Relaxed structures: F-43m InP(100) on Pnnm In4Se3(010)

6 cells of InP(100) on 2 of In4Se3(010), with [011] along [001]; the film is strained by −0.9% and −1.8% in the plane and +1.6% along its normal. The learned potential PET-MAD placed the film on the substrate, for up to three pairs of terminations. DFT then relaxed up to 6 Å on each side of the interface, with the rest of the substrate held and the rest of the film rigid, and the same atoms of each slab alone.

The interface (96 In, 48 P and 36 Se atoms), relaxed in r2SCAN+rVV10:
180
Lattice="-8.1703 0 0 -4.0851 -12.3722 0 0 0 64" pbc="T T F"
Se -8.173 -4.223 7.377
Se -4.088 -4.223 7.377
In -8.172 -1.355 7.744
In -4.087 -1.355 7.744
In -6.132 -4.483 9.006
In -2.047 -4.483 9.006
Se -6.128 -1.929 10.05
Se -2.043 -1.929 10.05
In -6.12 -5.865 11.418
In -2.035 -5.865 11.418
Se -10.204 -10.628 11.902
Se -6.119 -10.628 11.902
In -8.171 -1.938 11.879
In -4.086 -1.938 11.879
Se -8.165 -4.492 12.665
Se -4.08 -4.492 12.665
In -10.215 -8.221 12.951
In -6.13 -8.221 12.951
In -8.159 -11.85 13.199
In -4.074 -11.85 13.199
Se -8.17 -8.053 14.705
Se -4.085 -8.053 14.705
In -6.128 -4.882 15.062
In -2.043 -4.882 15.062
Se -6.128 -1.928 15.069
Se -2.043 -1.928 15.069
In -8.17 -10.593 15.667
In -4.085 -10.593 15.667
In -8.17 -1.779 16.74
In -4.085 -1.779 16.74
Se -10.213 -10.444 17.338
Se -6.128 -10.444 17.338
In -10.213 -7.49 17.346
In -6.128 -7.49 17.346
Se -8.17 -4.319 17.703
Se -4.085 -4.319 17.703
In -8.17 -0.316 19.094
In -4.085 -0.316 19.094
In -6.128 -4.196 19.46
In -2.043 -4.196 19.46
Se -8.17 -7.907 19.733
Se -4.085 -7.907 19.733
Se -6.128 -1.721 20.397
Se -2.043 -1.721 20.397
In -8.17 -10.382 20.67
In -4.085 -10.382 20.67
In -10.213 -6.502 21.036
In -6.128 -6.502 21.036
Se -10.213 -10.506 22.427
Se -6.128 -10.506 22.427
Se -8.17 -4.258 22.792
Se -4.085 -4.258 22.792
In -8.17 -1.304 22.784
In -4.085 -1.304 22.784
In -10.213 -7.965 23.39
In -6.128 -7.965 23.39
In -6.128 -4.407 24.463
In -2.043 -4.407 24.463
In -8.17 -11.068 25.068
In -4.085 -11.068 25.068
Se -8.17 -8.114 25.061
Se -4.085 -8.114 25.061
Se -6.128 -1.867 25.425
Se -2.043 -1.867 25.425
In -2.063 -5.668 26.952
In -6.114 -5.629 26.975
In -8.173 -2.051 27.153
In -4.083 -2.028 27.152
Se -10.237 -10.55 27.467
Se -6.098 -10.503 27.455
Se -8.183 -4.404 28.259
Se -4.078 -4.371 28.272
In -8.149 -11.98 28.547
In -10.269 -8.034 28.451
In -6.088 -7.999 28.498
In -4.101 -12.01 28.584
Se -8.22 -7.975 30.215
Se -4.051 -8.13 30.319
In -8.107 -10.574 30.886
In -4.171 -10.748 31.052
Se -10.141 -10.683 32.605
Se -6.207 -10.302 32.663
In -10.121 -7.924 32.736
In -7.017 -7.085 33.676
In -8.04 -11.117 34.512
In -4.137 -6.865 34.654
In -8.128 -2.739 34.939
P -4.074 -4.496 35.213
P -4.05 -1.062 35.248
P -8.144 -0.377 35.225
P -4.082 -9.253 35.254
P -8.18 -5.109 35.335
P -8.199 -8.792 35.403
In -6.059 -0.677 36.791
In -2.046 -0.704 36.804
In -6.072 -8.957 36.879
In -10.301 -8.937 36.882
In -6.047 -4.822 36.859
In -2.132 -4.833 36.855
P -10.194 -11.021 38.341
P -6.116 -11.035 38.341
P -6.106 -6.884 38.348
P -2.018 -2.757 38.338
P -6.121 -2.742 38.331
P -10.209 -6.878 38.357
In -8.156 -11.02 39.848
In -4.071 -11.02 39.848
In -8.156 -6.896 39.848
In -4.071 -6.896 39.848
In -8.156 -2.772 39.848
In -4.071 -2.772 39.848
P -8.156 -8.959 41.334
P -4.071 -8.959 41.334
P -8.156 -4.835 41.334
P -4.071 -4.835 41.334
P -8.156 -0.71 41.334
P -4.071 -0.71 41.334
In -10.199 -8.958 42.839
In -6.114 -8.958 42.839
In -6.114 -4.834 42.839
In -2.028 -4.834 42.839
In -6.114 -0.71 42.839
In -2.028 -0.71 42.839
P -10.199 -11.021 44.326
P -6.114 -11.021 44.326
P -10.199 -6.897 44.326
P -6.114 -6.897 44.326
P -6.114 -2.773 44.326
P -2.029 -2.773 44.326
In -8.156 -11.02 45.831
In -4.071 -11.02 45.831
In -8.156 -6.896 45.831
In -4.071 -6.896 45.831
In -8.156 -2.772 45.831
In -4.071 -2.772 45.831
P -8.156 -8.959 47.317
P -4.071 -8.959 47.317
P -8.156 -4.835 47.317
P -4.071 -4.835 47.317
P -8.156 -0.71 47.317
P -4.071 -0.71 47.317
In -10.199 -8.958 48.822
In -6.114 -8.958 48.822
In -6.114 -4.834 48.822
In -2.028 -4.834 48.822
In -6.114 -0.71 48.822
In -2.028 -0.71 48.822
P -10.199 -11.021 50.308
P -6.114 -11.021 50.308
P -10.199 -6.897 50.308
P -6.114 -6.897 50.308
P -6.114 -2.773 50.308
P -2.029 -2.773 50.308
In -8.156 -11.02 51.813
In -4.071 -11.02 51.813
In -8.156 -6.896 51.813
In -4.071 -6.896 51.813
In -8.156 -2.772 51.813
In -4.071 -2.772 51.813
P -8.153 -8.95 53.29
P -4.069 -8.967 53.29
P -8.155 -4.843 53.29
P -4.068 -4.826 53.29
P -8.153 -0.702 53.29
P -4.069 -0.719 53.29
In -10.197 -8.955 54.809
In -6.111 -8.955 54.809
In -6.112 -4.831 54.809
In -2.025 -4.831 54.809
In -6.111 -0.707 54.809
In -2.027 -0.707 54.809
P -9.853 -11.016 56.377
P -6.438 -11.017 56.374
P -5.767 -6.892 56.377
P -2.353 -6.893 56.374
P -6.438 -2.769 56.374
P -1.682 -2.768 56.377
In -4.059 -11.028 56.621
In -8.144 -6.904 56.621
In -4.059 -2.78 56.621

The strained slab of F-43m InP(100) alone (48 In and 48 P atoms), relaxed in r2SCAN+rVV10:
96
Lattice="-8.1703 0 0 -4.0851 -12.3722 0 0 0 35.84" pbc="T T F"
In -8.141 -11.064 7.073
In -4.055 -6.941 7.073
In -8.141 -2.816 7.077
P -4.056 -9.314 7.344
P -8.141 -8.691 7.344
P -8.141 -5.19 7.347
P -4.056 -4.567 7.344
P -4.056 -1.065 7.343
P -8.141 -0.443 7.347
In -10.183 -9.003 8.935
In -6.098 -9.003 8.934
In -6.097 -4.879 8.936
In -2.014 -4.879 8.936
In -6.097 -0.755 8.935
In -2.015 -0.755 8.936
P -10.178 -11.065 10.437
P -6.103 -11.065 10.437
P -10.188 -6.941 10.437
P -6.093 -6.941 10.437
P -6.103 -2.817 10.437
P -2.008 -2.817 10.437
In -8.14 -11.065 11.94
In -4.055 -11.065 11.94
In -8.14 -6.941 11.94
In -4.055 -6.941 11.94
In -8.14 -2.817 11.94
In -4.055 -2.817 11.94
P -8.141 -9.003 13.426
P -4.055 -9.003 13.426
P -8.141 -4.879 13.426
P -4.055 -4.879 13.426
P -8.141 -0.755 13.426
P -4.055 -0.755 13.426
In -10.183 -9.003 14.931
In -6.098 -9.003 14.931
In -6.098 -4.879 14.931
In -2.013 -4.879 14.931
In -6.098 -0.755 14.931
In -2.013 -0.755 14.931
P -10.183 -11.065 16.417
P -6.098 -11.065 16.417
P -10.183 -6.941 16.417
P -6.098 -6.941 16.417
P -6.098 -2.817 16.417
P -2.013 -2.817 16.417
In -8.14 -11.065 17.922
In -4.055 -11.065 17.922
In -8.14 -6.941 17.922
In -4.055 -6.941 17.922
In -8.14 -2.817 17.922
In -4.055 -2.817 17.922
P -8.141 -9.003 19.409
P -4.055 -9.003 19.409
P -8.141 -4.879 19.409
P -4.055 -4.879 19.409
P -8.141 -0.755 19.409
P -4.055 -0.755 19.409
In -10.183 -9.003 20.914
In -6.098 -9.003 20.914
In -6.098 -4.879 20.914
In -2.013 -4.879 20.914
In -6.098 -0.755 20.914
In -2.013 -0.755 20.914
P -10.183 -11.065 22.4
P -6.098 -11.065 22.4
P -10.183 -6.941 22.4
P -6.098 -6.941 22.4
P -6.098 -2.817 22.4
P -2.013 -2.817 22.4
In -8.14 -11.065 23.905
In -4.055 -11.065 23.905
In -8.14 -6.941 23.905
In -4.055 -6.941 23.905
In -8.14 -2.817 23.905
In -4.055 -2.817 23.905
P -8.138 -8.995 25.382
P -4.054 -9.012 25.382
P -8.139 -4.888 25.382
P -4.053 -4.871 25.382
P -4.054 -0.764 25.382
P -8.138 -0.747 25.382
In -10.182 -9 26.9
In -6.095 -8.999 26.901
In -6.097 -4.876 26.9
In -2.01 -4.875 26.901
In -6.095 -0.751 26.901
In -2.011 -0.752 26.9
P -9.837 -11.061 28.469
P -6.423 -11.062 28.466
P -5.752 -6.936 28.469
P -2.338 -6.938 28.466
P -6.423 -2.813 28.466
P -1.667 -2.812 28.469
In -4.043 -11.072 28.713
In -8.128 -6.948 28.713
In -4.043 -2.824 28.713

The interface (96 In, 48 P and 36 Se atoms), relaxed in r2SCAN+rVV10:
180
Lattice="-8.1703 0 0 -4.0851 -12.3722 0 0 0 64.8" pbc="T T F"
Se -8.173 -4.223 6.814
Se -4.088 -4.223 6.814
In -8.172 -1.355 7.182
In -4.087 -1.355 7.182
In -6.132 -4.483 8.443
In -2.047 -4.483 8.443
Se -6.128 -1.929 9.487
Se -2.043 -1.929 9.487
In -6.12 -5.865 10.855
In -2.035 -5.865 10.855
Se -10.204 -10.628 11.34
Se -6.119 -10.628 11.34
In -8.171 -1.938 11.316
In -4.086 -1.938 11.316
Se -8.165 -4.492 12.103
Se -4.08 -4.492 12.103
In -10.215 -8.221 12.389
In -6.13 -8.221 12.389
In -8.159 -11.85 12.637
In -4.074 -11.85 12.637
Se -8.17 -8.053 14.143
Se -4.085 -8.053 14.143
In -6.128 -4.882 14.499
In -2.043 -4.882 14.499
Se -6.128 -1.928 14.507
Se -2.043 -1.928 14.507
In -8.17 -10.593 15.105
In -4.085 -10.593 15.105
In -8.17 -1.779 16.178
In -4.085 -1.779 16.178
Se -10.213 -10.444 16.776
Se -6.128 -10.444 16.776
In -10.213 -7.49 16.784
In -6.128 -7.49 16.784
Se -8.17 -4.319 17.14
Se -4.085 -4.319 17.14
In -8.17 -0.316 18.532
In -4.085 -0.316 18.532
In -6.128 -4.196 18.897
In -2.043 -4.196 18.897
Se -8.17 -7.907 19.171
Se -4.085 -7.907 19.171
Se -6.128 -1.721 19.835
Se -2.043 -1.721 19.835
In -8.17 -10.382 20.108
In -4.085 -10.382 20.108
In -10.213 -6.502 20.473
In -6.128 -6.502 20.473
Se -10.213 -10.506 21.865
Se -6.128 -10.506 21.865
Se -8.17 -4.258 22.229
Se -4.085 -4.258 22.229
In -8.17 -1.304 22.221
In -4.085 -1.304 22.221
In -10.213 -7.965 22.827
In -6.128 -7.965 22.827
In -6.128 -4.407 23.9
In -2.043 -4.407 23.9
In -8.17 -11.068 24.506
In -4.085 -11.068 24.506
Se -8.17 -8.114 24.498
Se -4.085 -8.114 24.498
Se -6.128 -1.867 24.862
Se -2.043 -1.867 24.862
In -6.128 -5.654 26.405
In -2.043 -5.662 26.416
In -8.171 -2.041 26.586
In -4.084 -2.041 26.586
Se -6.129 -10.446 26.828
Se -10.214 -10.491 26.965
Se -8.169 -4.381 27.703
Se -4.087 -4.381 27.703
In -8.112 -11.969 27.948
In -4.146 -11.969 27.948
In -10.215 -7.977 28.044
In -6.129 -7.974 27.986
Se -8.133 -7.998 29.817
Se -4.126 -7.999 29.817
In -8.156 -10.57 30.312
In -4.107 -10.57 30.312
Se -10.217 -11.117 31.852
Se -6.133 -11.15 32.053
P -10.222 -6.709 33.328
P -6.129 -2.598 33.492
In -10.218 -9.191 33.595
In -6.14 -7.117 33.745
P -6.132 -9.702 33.796
In -8.441 -6.297 35.132
In -3.837 -6.297 35.129
In -8.234 -10.288 35.283
In -4.029 -10.29 35.284
In -7.712 -2.143 35.277
In -4.55 -2.144 35.28
P -8.25 -4.225 36.655
P -4.017 -4.226 36.657
P -4.063 -0.058 36.669
P -0.03 -0.058 36.669
P -4.102 -8.25 36.821
P -8.162 -8.25 36.821
In -6.134 -4.228 38.161
In -2.048 -4.187 38.247
In -2.047 -0.071 38.233
In -6.132 -0.049 38.213
In -10.217 -8.312 38.263
In -6.132 -8.292 38.272
P -10.218 -10.373 39.721
P -6.133 -10.373 39.721
P -10.218 -6.248 39.721
P -6.133 -6.248 39.721
P -6.133 -2.124 39.721
P -2.047 -2.124 39.721
In -8.175 -10.372 41.227
In -4.09 -10.372 41.227
In -8.175 -6.248 41.227
In -4.09 -6.248 41.227
In -8.175 -2.124 41.227
In -4.09 -2.124 41.227
P -8.175 -8.31 42.713
P -4.09 -8.31 42.713
P -8.175 -4.186 42.713
P -4.09 -4.186 42.713
P -8.175 -0.062 42.713
P -4.09 -0.062 42.713
In -10.218 -8.31 44.218
In -6.133 -8.31 44.218
In -6.132 -4.186 44.218
In -2.047 -4.186 44.218
In -6.133 -0.062 44.218
In -2.047 -0.062 44.218
P -10.218 -10.373 45.704
P -6.133 -10.373 45.704
P -10.218 -6.248 45.704
P -6.133 -6.248 45.704
P -6.133 -2.124 45.704
P -2.047 -2.124 45.704
In -8.175 -10.372 47.209
In -4.09 -10.372 47.209
In -8.175 -6.248 47.209
In -4.09 -6.248 47.209
In -8.175 -2.124 47.209
In -4.09 -2.124 47.209
P -8.175 -8.31 48.695
P -4.09 -8.31 48.695
P -8.175 -4.186 48.695
P -4.09 -4.186 48.695
P -8.175 -0.062 48.695
P -4.09 -0.062 48.695
In -10.218 -8.31 50.2
In -6.133 -8.31 50.2
In -6.132 -4.186 50.2
In -2.047 -4.186 50.2
In -6.133 -0.062 50.2
In -2.047 -0.062 50.2
P -10.218 -10.373 51.687
P -6.133 -10.373 51.687
P -10.218 -6.248 51.687
P -6.133 -6.248 51.687
P -6.133 -2.124 51.687
P -2.047 -2.124 51.687
In -8.154 -10.368 53.191
In -4.112 -10.367 53.193
In -8.197 -6.243 53.193
In -4.069 -6.244 53.191
In -8.154 -2.12 53.191
In -4.112 -2.119 53.193
P -8.173 -8.307 54.696
P -4.093 -8.306 54.7
P -8.178 -4.182 54.7
P -4.088 -4.183 54.696
P -8.173 -0.059 54.696
P -4.093 -0.058 54.7
In -10.219 -11.969 56.148
In -10.215 -8.769 56.14
In -6.133 -7.845 56.148
In -6.13 -4.645 56.14
In -2.048 -3.721 56.148
In -2.045 -0.521 56.14
P -10.238 -10.364 57.974
P -6.152 -6.24 57.974
P -2.067 -2.116 57.974

The strained slab of F-43m InP(100) alone (48 In and 48 P atoms), relaxed in r2SCAN+rVV10:
96
Lattice="-8.1703 0 0 -4.0851 -12.3722 0 0 0 38.4" pbc="T T F"
P -6.13 -10.574 6.936
P -10.216 -6.437 6.935
P -6.13 -2.313 6.934
In -7.72 -10.348 8.753
In -4.543 -10.349 8.756
In -8.629 -6.224 8.757
In -3.635 -6.223 8.754
In -7.719 -2.099 8.753
In -4.543 -2.099 8.755
P -8.159 -8.295 10.205
P -4.103 -8.295 10.204
P -8.187 -4.17 10.205
P -4.074 -4.17 10.206
P -8.159 -0.047 10.207
P -4.102 -0.046 10.205
In -10.216 -8.335 11.716
In -6.13 -8.307 11.736
In -6.131 -4.211 11.716
In -2.045 -4.183 11.736
In -6.13 -0.059 11.736
In -2.046 -0.087 11.716
P -10.214 -10.382 13.213
P -6.129 -10.382 13.213
P -10.214 -6.258 13.213
P -6.129 -6.258 13.213
P -6.129 -2.134 13.213
P -2.044 -2.134 13.213
In -8.171 -10.382 14.717
In -4.086 -10.382 14.717
In -8.171 -6.258 14.717
In -4.086 -6.258 14.717
In -8.171 -2.134 14.717
In -4.086 -2.134 14.717
P -8.172 -8.32 16.204
P -4.087 -8.32 16.204
P -8.172 -4.196 16.204
P -4.087 -4.196 16.204
P -8.172 -0.072 16.204
P -4.087 -0.072 16.204
In -10.214 -8.32 17.709
In -6.129 -8.32 17.709
In -6.129 -4.195 17.709
In -2.044 -4.195 17.709
In -6.129 -0.071 17.709
In -2.044 -0.071 17.709
P -10.214 -10.382 19.195
P -6.129 -10.382 19.195
P -10.214 -6.258 19.195
P -6.129 -6.258 19.195
P -6.129 -2.134 19.195
P -2.044 -2.134 19.195
In -8.171 -10.382 20.7
In -4.086 -10.382 20.7
In -8.171 -6.258 20.7
In -4.086 -6.258 20.7
In -8.171 -2.134 20.7
In -4.086 -2.134 20.7
P -8.172 -8.32 22.186
P -4.087 -8.32 22.186
P -8.172 -4.196 22.186
P -4.087 -4.196 22.186
P -8.172 -0.072 22.186
P -4.087 -0.072 22.186
In -10.214 -8.32 23.691
In -6.129 -8.32 23.691
In -6.129 -4.195 23.691
In -2.044 -4.195 23.691
In -6.129 -0.071 23.691
In -2.044 -0.071 23.691
P -10.214 -10.382 25.178
P -6.129 -10.382 25.178
P -10.214 -6.258 25.178
P -6.129 -6.258 25.178
P -6.129 -2.134 25.178
P -2.044 -2.134 25.178
In -8.151 -10.377 26.682
In -4.108 -10.377 26.683
In -8.194 -6.252 26.683
In -4.066 -6.253 26.682
In -8.151 -2.129 26.682
In -4.108 -2.128 26.683
P -8.169 -8.317 28.187
P -4.09 -8.315 28.192
P -8.175 -4.191 28.192
P -4.084 -4.192 28.187
P -8.169 -0.068 28.187
P -4.09 -0.067 28.192
In -10.215 -11.979 29.639
In -10.212 -8.778 29.631
In -6.13 -7.854 29.639
In -6.127 -4.654 29.631
In -2.045 -3.73 29.639
In -2.042 -0.53 29.631
P -10.234 -10.374 31.465
P -6.149 -6.249 31.465
P -2.064 -2.126 31.465
